Relaxed structures: Fm-3m CaF2(111) on P4mm BaTiO3(100)

6 cells of CaF2(111) on 5 of BaTiO3(100), with [10-1] along [010]; the film is strained by +3.6% and +1.2% in the plane and −2.3% along its normal. The learned potential PET-MAD placed the film on the substrate, for up to three pairs of terminations. DFT then relaxed up to 6 Å on each side of the interface, with the rest of the substrate held and the rest of the film rigid, and the same atoms of each slab alone.

The strained slab of Fm-3m CaF2(111) alone (36 Ca and 72 F atoms), relaxed in r2SCAN+rVV10:
108
Lattice="3.9762 0 0 0 20.1895 0 0 0 30.24" pbc="T T F"
F 0.305 1.655 6.71
F 2.293 5.02 6.71
F 0.305 8.385 6.71
F 2.293 11.75 6.71
F 0.305 15.115 6.71
F 2.293 18.48 6.71
Ca 2.29 2.783 7.476
Ca 0.302 6.148 7.476
Ca 2.29 9.512 7.476
Ca 0.302 12.878 7.476
Ca 2.29 16.242 7.476
Ca 0.302 19.607 7.476
F 2.292 0.535 8.227
F 0.304 3.9 8.227
F 2.292 7.265 8.227
F 0.304 10.63 8.227
F 2.292 13.995 8.227
F 0.304 17.36 8.227
F 2.291 2.805 9.779
F 0.303 6.17 9.779
F 2.291 9.535 9.779
F 0.303 12.9 9.779
F 2.291 16.265 9.779
F 0.303 19.63 9.779
Ca 2.289 0.56 10.525
Ca 0.301 3.925 10.525
Ca 2.289 7.29 10.525
Ca 0.301 10.655 10.525
Ca 2.289 14.02 10.525
Ca 0.301 17.385 10.525
F 0.301 1.681 11.269
F 2.289 5.046 11.269
F 0.301 8.411 11.269
F 2.289 11.776 11.269
F 0.301 15.14 11.269
F 2.289 18.505 11.269
F 2.288 0.581 12.848
F 0.3 3.946 12.848
F 2.288 7.31 12.848
F 0.3 10.675 12.848
F 2.288 14.04 12.848
F 0.3 17.405 12.848
Ca 0.299 1.698 13.589
Ca 2.288 5.063 13.589
Ca 0.299 8.428 13.589
Ca 2.288 11.793 13.589
Ca 0.299 15.158 13.589
Ca 2.288 18.523 13.589
F 2.288 2.816 14.33
F 0.3 6.181 14.33
F 2.288 9.546 14.33
F 0.3 12.911 14.33
F 2.288 16.276 14.33
F 0.3 19.641 14.33
F 0.3 1.702 15.909
F 2.288 5.067 15.909
F 0.3 8.432 15.909
F 2.288 11.797 15.909
F 0.3 15.162 15.909
F 2.288 18.527 15.909
Ca 2.288 2.82 16.649
Ca 0.299 6.185 16.649
Ca 2.288 9.55 16.649
Ca 0.299 12.914 16.649
Ca 2.288 16.279 16.649
Ca 0.299 19.644 16.649
F 2.288 0.573 17.39
F 0.3 3.938 17.39
F 2.288 7.302 17.39
F 0.3 10.667 17.39
F 2.288 14.032 17.39
F 0.3 17.397 17.39
F 2.289 2.837 18.97
F 0.301 6.202 18.97
F 2.289 9.566 18.97
F 0.301 12.931 18.97
F 2.289 16.296 18.97
F 0.301 19.661 18.97
Ca 2.285 0.591 19.715
Ca 0.297 3.956 19.715
Ca 2.285 7.321 19.715
Ca 0.297 10.686 19.715
Ca 2.285 14.051 19.715
Ca 0.297 17.416 19.715
F 0.302 1.712 20.462
F 2.29 5.077 20.462
F 0.302 8.442 20.462
F 2.29 11.807 20.462
F 0.302 15.172 20.462
F 2.29 18.537 20.462
F 2.294 0.618 22.01
F 0.305 3.983 22.01
F 2.294 7.348 22.01
F 0.305 10.713 22.01
F 2.294 14.078 22.01
F 0.305 17.443 22.01
Ca 0.303 1.733 22.766
Ca 2.291 5.098 22.766
Ca 0.303 8.463 22.766
Ca 2.291 11.828 22.766
Ca 0.303 15.193 22.766
Ca 2.291 18.558 22.766
F 2.294 2.865 23.53
F 0.306 6.23 23.53
F 2.294 9.595 23.53
F 0.306 12.96 23.53
F 2.294 16.325 23.53
F 0.306 19.69 23.53

The interface (25 Ba, 36 Ca, 72 F, 75 O and 25 Ti atoms), relaxed in r2SCAN+rVV10:
233
Lattice="3.9762 0 0 0 20.1895 0 0 0 51.2" pbc="T T F"
O 0.096 1.929 6.872
O 2.035 3.887 6.894
O 0.096 5.967 6.872
O 2.035 7.925 6.894
O 0.096 10.005 6.872
O 2.035 11.963 6.894
O 0.096 14.043 6.872
O 2.035 16.001 6.894
O 0.096 18.081 6.872
O 2.035 20.039 6.894
Ti 1.912 2.096 7.005
Ti 1.912 6.134 7.005
Ti 1.912 10.172 7.005
Ti 1.912 14.21 7.005
Ti 1.912 18.248 7.005
Ba 3.957 0.009 8.805
Ba 3.957 4.047 8.805
Ba 3.957 8.085 8.805
Ba 3.957 12.122 8.805
Ba 3.957 16.16 8.805
O 2.011 1.966 8.885
O 2.011 6.004 8.885
O 2.011 10.042 8.885
O 2.011 14.08 8.885
O 2.011 18.118 8.885
O 0.048 1.962 10.872
Ti 1.919 2.101 10.89
O 2.007 3.935 10.875
O 0.048 6 10.872
Ti 1.919 6.139 10.89
O 2.007 7.973 10.875
O 0.048 10.038 10.872
Ti 1.919 10.177 10.89
O 2.007 12.011 10.875
O 0.048 14.076 10.872
Ti 1.919 14.215 10.89
O 2.007 16.049 10.875
O 0.048 18.114 10.872
Ti 1.919 18.253 10.89
O 2.007 20.087 10.875
Ba 0 0.013 12.858
O 1.988 1.974 12.858
Ba 0 4.051 12.858
O 1.988 6.012 12.858
Ba 0 8.088 12.858
O 1.988 10.05 12.858
Ba 0 12.126 12.858
O 1.988 14.088 12.858
Ba 0 16.164 12.858
O 1.988 18.126 12.858
O 0 1.974 14.846
Ti 1.988 2.087 14.846
O 1.988 3.953 14.846
O 0 6.012 14.846
Ti 1.988 6.125 14.846
O 1.988 7.991 14.846
O 0 10.05 14.846
Ti 1.988 10.163 14.846
O 1.988 12.029 14.846
O 0 14.088 14.846
Ti 1.988 14.201 14.846
O 1.988 16.067 14.846
O 0 18.126 14.846
Ti 1.988 18.239 14.846
O 1.988 20.105 14.846
Ba 0 0.013 16.834
O 1.988 1.974 16.834
Ba 0 4.051 16.834
O 1.988 6.012 16.834
Ba 0 8.088 16.834
O 1.988 10.05 16.834
Ba 0 12.126 16.834
O 1.988 14.088 16.834
Ba 0 16.164 16.834
O 1.988 18.126 16.834
O 0 1.974 18.822
Ti 1.988 2.087 18.822
O 1.988 3.953 18.822
O 0 6.012 18.822
Ti 1.988 6.125 18.822
O 1.988 7.991 18.822
O 0 10.05 18.822
Ti 1.988 10.163 18.822
O 1.988 12.029 18.822
O 0 14.088 18.822
Ti 1.988 14.201 18.822
O 1.988 16.067 18.822
O 0 18.126 18.822
Ti 1.988 18.239 18.822
O 1.988 20.105 18.822
Ba 0.002 0.012 20.786
O 2.003 1.971 20.808
Ba 3.976 4.05 20.791
O 1.975 6.009 20.801
Ba 0.002 8.083 20.788
O 1.998 10.053 20.799
Ba 3.975 12.122 20.783
O 1.993 14.093 20.803
Ba 3.973 16.162 20.782
O 1.976 18.127 20.806
O 0.038 1.981 22.83
O 1.991 3.958 22.843
O 3.943 6.021 22.823
O 1.986 8.015 22.841
O 0.024 10.065 22.818
Ti 1.969 10.154 22.844
O 1.998 12.063 22.821
O 0.015 14.103 22.821
Ti 1.966 14.19 22.837
O 1.98 16.091 22.809
O 3.947 18.137 22.825
Ti 2.007 18.218 22.84
O 1.992 20.112 22.821
Ti 1.962 2.061 22.85
Ti 2.019 6.107 22.855
Ba 3.957 4.029 24.704
O 1.926 5.998 24.739
Ba 0.052 8.106 24.696
O 2.023 10.078 24.736
Ba 3.922 12.15 24.679
Ba 0.023 16.166 24.674
Ba 3.97 20.179 24.687
O 2.061 1.934 24.762
O 2.01 14.122 24.757
O 1.931 18.117 24.769
F 3.061 19.517 27.343
F 0.825 2.771 27.388
F 3.019 12.52 27.401
F 0.892 15.988 27.358
F 3.05 5.991 27.531
F 0.871 9.199 27.471
Ca 1.067 18.301 28.004
Ca 2.866 1.568 28.063
Ca 2.876 14.825 28.057
Ca 1.012 4.904 28.229
Ca 1.005 11.442 28.188
Ca 2.909 8.162 28.273
F 0.992 0.402 28.809
F 0.966 13.721 28.848
F 2.946 17.154 28.783
F 2.902 3.74 28.938
F 0.985 7.084 29.004
F 2.934 10.379 28.955
F 0.972 18.27 30.344
F 2.955 1.437 30.404
F 2.944 14.889 30.374
F 0.947 4.801 30.507
F 2.954 8.163 30.541
F 0.96 11.52 30.468
Ca 0.962 0.312 31.14
Ca 2.958 17.15 31.126
Ca 2.947 3.659 31.213
Ca 2.952 10.415 31.238
Ca 0.956 13.787 31.173
Ca 0.958 7.035 31.259
F 0.963 2.538 31.938
F 2.947 12.674 31.933
F 0.962 16.028 31.904
F 2.953 19.372 31.909
F 2.943 5.914 31.963
F 0.964 9.303 31.961
F 0.962 0.293 33.513
F 2.95 3.658 33.513
F 0.962 7.023 33.513
F 2.95 10.388 33.513
F 0.962 13.753 33.513
F 2.95 17.118 33.513
Ca 0.961 2.541 34.254
Ca 2.95 5.906 34.254
Ca 0.961 9.271 34.254
Ca 2.95 12.636 34.254
Ca 0.961 16 34.254
Ca 2.95 19.365 34.254
F 2.95 1.423 34.994
F 0.962 4.788 34.994
F 2.95 8.153 34.994
F 0.962 11.518 34.994
F 2.95 14.883 34.994
F 0.962 18.247 34.994
F 0.962 2.537 36.574
F 2.95 5.901 36.574
F 0.962 9.266 36.574
F 2.95 12.631 36.574
F 0.962 15.996 36.574
F 2.95 19.361 36.574
Ca 2.95 1.419 37.314
Ca 0.961 4.784 37.314
Ca 2.95 8.149 37.314
Ca 0.961 11.514 37.314
Ca 2.95 14.879 37.314
Ca 0.961 18.244 37.314
F 0.962 0.301 38.055
F 2.95 3.666 38.055
F 0.962 7.031 38.055
F 2.95 10.396 38.055
F 0.962 13.761 38.055
F 2.95 17.126 38.055
F 2.951 1.402 39.635
F 0.963 4.767 39.635
F 2.951 8.132 39.635
F 0.963 11.497 39.635
F 2.951 14.862 39.635
F 0.963 18.227 39.635
Ca 0.959 0.282 40.38
Ca 2.947 3.647 40.38
Ca 0.959 7.012 40.38
Ca 2.947 10.377 40.38
Ca 0.959 13.742 40.38
Ca 2.947 17.107 40.38
F 0.964 2.526 41.126
F 2.952 5.891 41.126
F 0.964 9.256 41.126
F 2.952 12.621 41.126
F 0.964 15.986 41.126
F 2.952 19.351 41.126
F 0.967 0.255 42.675
F 2.955 3.62 42.675
F 0.967 6.985 42.675
F 2.955 10.35 42.675
F 0.967 13.715 42.675
F 2.955 17.08 42.675
Ca 0.965 2.505 43.43
Ca 2.953 5.87 43.43
Ca 0.965 9.235 43.43
Ca 2.953 12.6 43.43
Ca 0.965 15.965 43.43
Ca 2.953 19.33 43.43
F 2.956 1.373 44.195
F 0.968 4.738 44.195
F 2.956 8.103 44.195
F 0.968 11.468 44.195
F 2.956 14.833 44.195
F 0.968 18.198 44.195
